Relaxed structures: R-3m SmSI(0001) on P63mc AlN(10-10)

6 cells of SmSI(0001) on 7 of AlN(10-10), with [10-10] along [2-423]; the film is strained by +4.0% and −3.8% in the plane and +0.2% along its normal. The learned potential PET-MAD placed the film on the substrate, for up to three pairs of terminations. DFT then relaxed up to 6 Å on each side of the interface, with the rest of the substrate held and the rest of the film rigid, and the same atoms of each slab alone.

The interface (98 Al, 24 I, 98 N, 24 S and 24 Sm atoms), relaxed in r2SCAN+rVV10:
268
Lattice="-6.2031 4.9718 0 -9.3047 -9.9436 0 0 0 51.2" pbc="T T F"
N -12.408 -6.856 6.566
N -9.306 -6.856 6.566
N -12.408 -1.884 6.566
N -9.306 -1.884 6.566
N -6.205 -1.884 6.566
N -3.103 -1.884 6.566
N -6.205 3.088 6.566
Al -12.409 -5.106 6.762
Al -9.308 -5.106 6.762
Al -6.206 -5.106 6.762
Al -9.308 -0.134 6.762
Al -6.206 -0.134 6.762
Al -3.104 -0.134 6.762
Al -6.206 4.838 6.762
Al -10.856 -7.439 7.332
Al -7.755 -7.439 7.332
Al -10.856 -2.468 7.332
Al -7.755 -2.468 7.332
Al -4.653 -2.468 7.332
Al -7.755 2.504 7.332
Al -4.653 2.504 7.332
N -13.96 -4.367 7.395
N -10.858 -4.367 7.395
N -7.757 -4.367 7.395
N -4.655 -4.367 7.395
N -7.757 0.605 7.395
N -4.655 0.605 7.395
N -1.553 0.605 7.395
N -10.857 -6.879 9.205
N -7.755 -6.879 9.205
Al -13.958 -4.994 9.241
Al -10.857 -4.994 9.241
Al -7.755 -4.994 9.241
N -10.857 -1.907 9.205
N -7.755 -1.907 9.205
N -4.654 -1.907 9.205
Al -10.857 -0.023 9.241
Al -7.755 -0.023 9.241
Al -4.654 -0.023 9.241
Al -1.552 -0.023 9.241
N -7.755 3.065 9.205
N -4.654 3.065 9.205
N -9.306 -9.357 10.091
Al -12.407 -7.454 10.088
Al -9.306 -7.454 10.088
N -12.408 -4.386 10.091
N -9.306 -4.386 10.091
N -6.205 -4.386 10.091
Al -12.407 -2.482 10.088
Al -9.306 -2.482 10.088
Al -6.204 -2.482 10.088
Al -3.103 -2.482 10.088
N -9.306 0.586 10.091
N -6.205 0.586 10.091
N -3.103 0.586 10.091
Al -6.204 2.489 10.088
N -12.406 -6.878 11.886
N -9.305 -6.878 11.886
Al -12.406 -4.98 11.886
Al -9.305 -4.98 11.886
Al -6.203 -4.98 11.886
N -12.406 -1.906 11.886
N -9.305 -1.906 11.886
N -6.203 -1.906 11.886
N -3.102 -1.906 11.886
Al -9.305 -0.008 11.886
Al -6.203 -0.008 11.886
Al -3.102 -0.008 11.886
N -6.203 3.066 11.886
Al -6.203 4.963 11.886
Al -10.856 -7.466 12.781
Al -7.754 -7.466 12.781
N -13.957 -4.392 12.781
N -10.856 -4.392 12.781
N -7.754 -4.392 12.781
N -4.652 -4.392 12.781
Al -10.856 -2.494 12.781
Al -7.754 -2.494 12.781
Al -4.652 -2.494 12.781
N -7.754 0.58 12.781
N -4.652 0.58 12.781
N -1.551 0.58 12.781
Al -7.754 2.477 12.781
Al -4.652 2.477 12.781
N -10.856 -6.878 14.572
N -7.754 -6.878 14.572
Al -13.957 -4.98 14.572
Al -10.855 -4.98 14.572
Al -7.754 -4.98 14.572
N -10.856 -1.906 14.572
N -7.754 -1.906 14.572
N -4.652 -1.906 14.572
Al -10.856 -0.008 14.572
Al -7.754 -0.008 14.572
Al -4.652 -0.008 14.572
Al -1.551 -0.008 14.572
N -7.754 3.066 14.572
N -4.652 3.066 14.572
N -9.305 -9.364 15.467
Al -9.305 -7.466 15.467
N -12.406 -4.392 15.467
N -9.305 -4.392 15.467
N -6.203 -4.392 15.467
Al -12.406 -2.494 15.467
Al -9.305 -2.494 15.467
Al -6.203 -2.494 15.467
Al -3.102 -2.494 15.467
N -9.305 0.58 15.467
N -6.203 0.58 15.467
N -3.102 0.58 15.467
Al -6.203 2.477 15.467
Al -3.102 2.477 15.467
N -12.406 -6.878 17.258
N -9.305 -6.878 17.258
Al -12.406 -4.98 17.258
Al -9.305 -4.98 17.258
Al -6.203 -4.98 17.258
N -12.406 -1.906 17.258
N -9.305 -1.906 17.258
N -6.203 -1.906 17.258
N -3.102 -1.906 17.258
Al -9.305 -0.008 17.258
Al -6.203 -0.008 17.258
Al -3.102 -0.008 17.258
N -6.203 3.066 17.258
Al -6.203 4.963 17.258
Al -10.856 -7.466 18.153
Al -7.754 -7.466 18.153
N -13.957 -4.392 18.153
N -10.856 -4.392 18.153
N -7.754 -4.392 18.153
N -4.652 -4.392 18.153
Al -10.856 -2.494 18.153
Al -7.754 -2.494 18.153
Al -4.652 -2.494 18.153
N -7.754 0.58 18.153
N -4.652 0.58 18.153
N -1.551 0.58 18.153
Al -7.754 2.477 18.153
Al -4.652 2.477 18.153
N -7.757 -6.871 19.947
N -7.752 -1.9 19.947
N -4.654 -1.903 19.949
N -7.748 3.07 19.949
N -10.858 -6.872 19.952
Al -13.96 -4.971 19.955
Al -10.855 -4.967 19.957
Al -7.752 -4.966 19.955
Al -4.653 -4.969 19.958
N -10.854 -1.903 19.951
Al -7.755 0.003 19.955
Al -4.653 0.001 19.956
Al -1.549 0.001 19.956
N -4.655 3.071 19.951
N -9.305 -9.364 20.844
Al -9.306 -7.477 20.805
N -12.41 -4.39 20.834
N -9.301 -4.388 20.834
N -6.204 -4.389 20.839
Al -12.409 -2.504 20.801
Al -9.296 -2.501 20.811
Al -6.206 -2.504 20.814
Al -3.099 -2.509 20.801
N -9.306 0.578 20.837
N -6.205 0.579 20.833
N -3.099 0.583 20.831
Al -6.201 2.463 20.818
Al -3.108 2.465 20.81
N -9.309 -6.845 22.646
N -12.414 -1.861 22.635
N -9.298 -1.866 22.648
N -6.211 -1.883 22.648
N -3.095 -1.883 22.621
Al -9.299 -9.929 22.712
N -12.414 -6.855 22.655
Al -12.413 -4.953 22.697
Al -9.299 -4.941 22.698
Al -6.208 -4.93 22.708
Al -9.304 0.034 22.71
Al -6.208 0.016 22.696
Al -3.101 0.01 22.689
N -6.193 3.089 22.662
Al -10.858 -7.597 23.275
Al -7.753 -7.579 23.282
Al -10.859 -2.596 23.259
Al -7.756 -2.594 23.348
Al -4.646 -2.595 23.293
Al -4.651 2.337 23.336
Al -7.757 2.367 23.302
N -10.859 -4.347 23.436
N -13.952 -4.36 23.484
N -7.761 -4.359 23.492
N -4.652 -4.352 23.483
N -7.75 0.614 23.476
N -4.651 0.572 23.452
N -1.554 0.595 23.478
I -3.018 -2.11 26.421
I -7.696 -1.385 26.403
I -6.174 -5.512 26.515
I -4.6 2.124 26.466
I -9.284 -8.737 26.573
I -10.836 -4.649 26.607
Sm -8.788 -6.273 28.524
Sm -13.408 -5.419 28.526
Sm -5.673 -3.013 28.476
Sm -10.341 -2.166 28.506
Sm -2.536 0.346 28.492
Sm -7.21 1.153 28.468
S -5.104 -0.436 29.203
S -9.738 0.406 29.227
S -6.667 3.692 29.249
S -11.336 -7.063 29.283
S -8.195 -3.713 29.268
S -12.87 -2.878 29.293
S -8.824 -6.398 31.316
S -13.476 -5.569 31.316
S -5.722 -3.084 31.316
S -10.375 -2.255 31.316
S -2.621 0.231 31.316
S -7.273 1.06 31.316
Sm -11.369 -7.166 32.077
Sm -8.268 -3.851 32.077
Sm -12.92 -3.023 32.077
Sm -5.166 -0.537 32.077
Sm -9.818 0.292 32.077
Sm -6.717 3.606 32.077
I -9.334 -8.85 34.086
I -6.232 -5.535 34.086
I -10.885 -4.706 34.086
I -3.131 -2.22 34.086
I -7.783 -1.392 34.086
I -4.682 1.923 34.086
I -8.755 -6.3 37.416
I -13.408 -5.472 37.416
I -5.654 -2.986 37.416
I -10.306 -2.157 37.416
I -2.552 0.329 37.416
I -7.205 1.157 37.416
Sm -11.371 -7.156 39.426
Sm -8.269 -3.841 39.426
Sm -12.922 -3.013 39.426
Sm -5.168 -0.527 39.426
Sm -9.82 0.302 39.426
Sm -6.718 3.617 39.426
S -9.265 -8.752 40.187
S -6.164 -5.437 40.187
S -10.816 -4.609 40.187
S -3.062 -2.123 40.187
S -7.715 -1.294 40.187
S -4.613 2.02 40.187
S -11.424 -7.273 42.192
S -8.322 -3.958 42.192
S -12.975 -3.13 42.192
S -5.221 -0.644 42.192
S -9.873 0.185 42.192
S -6.772 3.499 42.192
Sm -9.32 -8.87 42.908
Sm -6.219 -5.555 42.908
Sm -10.871 -4.726 42.908
Sm -3.117 -2.24 42.908
Sm -7.77 -1.412 42.908
Sm -4.668 1.903 42.908
I -8.843 -6.413 44.857
I -13.496 -5.584 44.857
I -5.742 -3.098 44.857
I -10.394 -2.27 44.857
I -2.64 0.216 44.857
I -7.292 1.045 44.857

The strained slab of R-3m SmSI(0001) alone (24 I, 24 S and 24 Sm atoms), relaxed in r2SCAN+rVV10:
72
Lattice="-6.2031 4.9718 0 -9.3047 -9.9436 0 0 0 32" pbc="T T F"
I -9.276 -8.772 6.746
I -6.174 -5.457 6.746
I -10.827 -4.629 6.746
I -3.073 -2.143 6.746
I -7.725 -1.314 6.746
I -4.623 2 6.746
Sm -8.779 -6.298 8.753
Sm -13.432 -5.47 8.753
Sm -5.678 -2.984 8.753
Sm -10.33 -2.155 8.753
Sm -2.576 0.331 8.753
Sm -7.229 1.159 8.753
S -11.324 -7.06 9.511
S -8.222 -3.745 9.511
S -12.875 -2.916 9.511
S -5.121 -0.431 9.511
S -9.773 0.398 9.511
S -6.671 3.713 9.511
S -8.836 -6.406 11.568
S -13.488 -5.578 11.568
S -5.735 -3.092 11.568
S -10.387 -2.263 11.568
S -2.633 0.223 11.568
S -7.285 1.051 11.568
Sm -11.381 -7.174 12.329
Sm -8.28 -3.86 12.329
Sm -12.932 -3.031 12.329
Sm -5.178 -0.545 12.329
Sm -9.83 0.284 12.329
Sm -6.729 3.598 12.329
I -9.346 -8.858 14.338
I -6.245 -5.543 14.338
I -10.897 -4.715 14.338
I -3.143 -2.229 14.338
I -7.795 -1.4 14.338
I -4.694 1.915 14.338
I -8.767 -6.309 17.668
I -13.42 -5.48 17.668
I -5.666 -2.994 17.668
I -10.318 -2.165 17.668
I -2.564 0.321 17.668
I -7.217 1.149 17.668
Sm -11.383 -7.164 19.678
Sm -8.281 -3.849 19.678
Sm -12.934 -3.021 19.678
Sm -5.18 -0.535 19.678
Sm -9.832 0.294 19.678
Sm -6.731 3.608 19.678
S -9.278 -8.76 20.439
S -6.176 -5.446 20.439
S -10.828 -4.617 20.439
S -3.075 -2.131 20.439
S -7.727 -1.302 20.439
S -4.625 2.012 20.439
S -11.436 -7.281 22.444
S -8.335 -3.966 22.444
S -12.987 -3.138 22.444
S -5.233 -0.652 22.444
S -9.886 0.177 22.444
S -6.784 3.491 22.444
Sm -9.332 -8.878 23.16
Sm -6.231 -5.563 23.16
Sm -10.883 -4.735 23.16
Sm -3.129 -2.249 23.16
Sm -7.782 -1.42 23.16
Sm -4.68 1.894 23.16
I -8.855 -6.421 25.108
I -13.508 -5.592 25.108
I -5.754 -3.107 25.108
I -10.406 -2.278 25.108
I -2.652 0.208 25.108
I -7.305 1.037 25.108
